Relaxed structures from a DFT study of Ga on Y's site in YAl3N4 (Cm)

They can include metastable forms and reference structures, such as a clean host or a free molecule. Learned potentials proposed many of the starting structures, and made any amorphous part.

A periodic cell (Al27GaN36Y8, charge +1, net moment 1 μB), relaxed in DD-RSH-CAM:
72
Lattice="0 -9.8123 0 9.1326 0 5.0285 -8.6343 -4.9061 5.0669" pbc="T T T"
Y 0.106 -2.966 0.183
N 1.122 -1.064 0.857
N -0.048 -8.267 1.118
N 0.16 -4.78 1.331
Al 1.639 -8.235 1.978
Al 1.847 -4.944 2.108
Al 2.119 -1.756 2.206
Al -1.588 -11.418 2.424
Al -1.387 -8.211 2.404
Al -1.343 -4.889 2.43
N -1.231 -9.857 3.394
N -1.25 -6.559 3.411
N -1.227 -3.208 3.396
N 4.849 -8.203 3.528
N 4.758 -4.956 3.47
N 4.849 -1.687 3.529
N 1.222 -8.221 3.849
N 1.37 -1.671 3.928
N -4.655 -9.816 4.003
N -4.723 -6.535 3.979
N 1.259 -4.936 3.958
N -4.71 -3.345 4.009
N 7.233 -0.01 3.986
Al 0.392 -9.861 4.411
Al 0.361 -6.577 4.433
Al -5.73 -4.951 4.409
Al 0.402 -3.267 4.434
Al -5.551 -11.48 4.475
Al -5.565 -8.189 4.492
Al 6.369 -4.907 4.496
Al 6.408 -8.08 4.628
Al 6.442 -1.754 4.662
Y 3.167 -8.162 4.96
Y 3.196 -4.923 5.034
Y 3.3 -11.448 5.114
Y -2.696 -9.823 5.064
Y -2.758 -6.55 5.062
Y -2.735 -3.333 5.056
N -6.323 -5.016 6.262
N -2.591 -11.495 6.373
N 3.282 -9.739 6.362
N -2.525 -8.181 6.404
N 3.302 -6.559 6.384
N -2.37 -4.941 6.398
N 3.295 -3.319 6.401
N -5.894 -11.53 6.538
N 0.077 -9.838 6.476
N 0.148 -6.603 6.479
N 5.993 -4.914 6.53
N 0.111 -3.239 6.456
N 5.815 -11.457 6.568
N -5.72 -8.257 6.613
N 5.974 -8.172 6.558
Al -0.878 -11.459 7.125
Al 4.999 -6.543 7.147
Al -0.64 -4.928 7.086
Al 4.948 -9.765 7.166
Al -0.826 -8.198 7.171
Al 4.963 -3.336 7.18
Al -4.008 -11.503 7.545
Al 1.822 -9.795 7.493
Al 1.826 -6.581 7.502
Al 1.802 -3.238 7.472
Al -3.94 -8.233 7.569
Al -3.196 -4.942 7.979
N 1.993 -11.437 8.45
N 1.922 -8.203 8.536
N 1.711 -4.863 8.459
N -1.382 -11.429 9.024
N -1.31 -8.215 9.083
Ga 0.413 -14.62 9.977
Y 0.539 -11.347 10.068

A periodic cell (Al27GaN36Y8), relaxed in DD-RSH-CAM:
72
Lattice="0 -9.8123 0 9.1326 0 5.0285 -8.6343 -4.9061 5.0669" pbc="T T T"
N 0.13 -8.347 1.215
N 0.131 -1.463 1.214
N 0.147 -4.906 1.295
Al 1.828 -8.233 2.039
Al 1.828 -1.576 2.039
Al 1.842 -4.905 2.065
Al -1.317 -8.227 2.404
Al -1.323 -4.908 2.416
Al -1.317 -1.587 2.403
N -1.213 -9.814 3.446
N -1.193 -6.566 3.39
N 4.714 -4.907 3.425
N -1.192 -3.248 3.389
N 4.756 -8.191 3.461
N 4.756 -1.624 3.46
N 1.293 -8.18 3.915
N 1.293 -4.903 3.939
N 1.294 -1.627 3.917
N -4.636 -9.809 3.963
N -4.642 -6.52 3.989
N -4.641 -3.286 3.988
Al 0.407 -6.545 4.436
Al 6.333 -4.904 4.445
Al 0.408 -3.263 4.435
Al -5.524 -11.449 4.478
Al 0.401 -9.81 4.451
Al -5.524 -8.171 4.479
Al 6.369 -8.183 4.482
Al -5.571 -4.904 4.543
Al 6.37 -1.625 4.481
Y -2.709 -9.813 5.047
Ga 9.097 -9.811 5.011
Y 3.217 -8.161 5.038
Y -2.681 -6.528 5.039
Y 3.215 -4.906 5.041
Y -2.68 -3.286 5.039
Y 3.22 -1.648 5.038
Y -8.616 -11.5 5.055
Y -8.616 -8.123 5.056
N -2.572 -11.463 6.378
N 3.342 -9.811 6.359
N -2.571 -8.164 6.378
N 3.321 -6.52 6.415
N -2.526 -4.907 6.423
N 3.321 -3.292 6.414
N -5.84 -11.465 6.523
N 0.097 -9.811 6.501
N -5.84 -8.155 6.524
N 6.012 -8.174 6.504
N 0.11 -6.542 6.51
N 6.013 -4.904 6.499
N 0.109 -3.267 6.511
N 6.012 -1.634 6.502
N -5.764 -4.904 6.56
Al -0.866 -11.448 7.133
Al 5.046 -9.81 7.118
Al -0.865 -8.173 7.133
Al 5.043 -6.53 7.139
Al 5.043 -3.279 7.139
Al -0.818 -4.905 7.171
Al -4.032 -11.466 7.514
Al 1.876 -9.814 7.493
Al -4.032 -8.162 7.513
Al 1.847 -6.535 7.54
Al -4.021 -4.908 7.521
Al 1.847 -3.281 7.539
N 2 -11.442 8.481
N 2 -8.187 8.482
N 1.854 -4.908 8.649
N -1.41 -11.442 9.006
N -1.41 -8.177 9.007
N -1.262 -4.903 9.09

A periodic cell (Al27GaN36Y8, charge +1, net moment 1 μB), relaxed in DD-RSH-CAM:
72
Lattice="0 -9.8123 0 9.1326 0 5.0285 -8.6343 -4.9061 5.0669" pbc="T T T"
Y 0.029 -6.654 0.032
Y 0.03 -3.159 0.032
N 0.142 -4.907 1.248
N 0.137 -8.503 1.255
N 0.138 -1.31 1.255
Al 1.89 -8.261 2.073
Al 1.833 -4.906 2.057
Al 1.89 -1.551 2.074
Al -1.373 -11.371 2.431
Al -1.372 -8.255 2.433
Al -1.33 -4.907 2.385
N -1.175 -6.577 3.343
N -1.174 -3.236 3.342
N 4.727 -4.908 3.42
N -1.242 -9.813 3.486
N 4.753 -8.195 3.462
N 4.753 -1.621 3.46
N 1.302 -8.194 3.913
N 1.292 -4.905 3.92
N 1.303 -1.617 3.914
N -4.656 -9.81 3.976
N -4.639 -6.526 3.986
N -4.639 -3.283 3.985
Al 0.418 -6.551 4.414
Al 6.352 -4.905 4.45
Al 0.419 -3.26 4.414
Al -5.535 -11.456 4.475
Al 0.394 -9.812 4.472
Al -5.536 -8.167 4.475
Al 6.362 -8.18 4.474
Al -5.554 -4.905 4.534
Al 6.363 -1.631 4.473
Y -2.666 -6.537 5.018
Y 3.218 -4.907 5.031
Y -2.665 -3.28 5.018
Y -2.738 -9.814 5.087
Y 3.22 -8.169 5.051
Y 3.222 -1.643 5.051
N -2.569 -11.48 6.389
N 3.326 -9.813 6.384
N -2.569 -8.149 6.389
N 3.321 -6.522 6.41
N -2.526 -4.908 6.388
N 3.32 -3.292 6.41
N -5.869 -11.48 6.52
N 0.093 -9.812 6.505
N 6.01 -8.184 6.501
N -5.869 -8.143 6.521
N 0.11 -6.544 6.488
N 6.011 -4.905 6.494
N 0.11 -3.269 6.489
N 6.011 -1.626 6.5
N -5.734 -4.905 6.557
Al -0.858 -11.453 7.138
Al 5.027 -9.811 7.133
Al -0.858 -8.172 7.138
Al 5.038 -6.528 7.136
Al -0.821 -4.906 7.125
Al 5.038 -3.283 7.136
Al -4.026 -11.473 7.521
Al 1.852 -9.814 7.508
Al -4.026 -8.156 7.521
Al 1.841 -6.542 7.516
Al -3.995 -4.908 7.513
Al 1.84 -3.274 7.517
N 1.965 -11.45 8.501
N 1.964 -8.178 8.5
N 1.866 -4.908 8.621
N -1.379 -11.45 9.024
N -1.379 -8.172 9.025
N -1.276 -4.905 9.05
Ga 0.445 -4.906 9.934
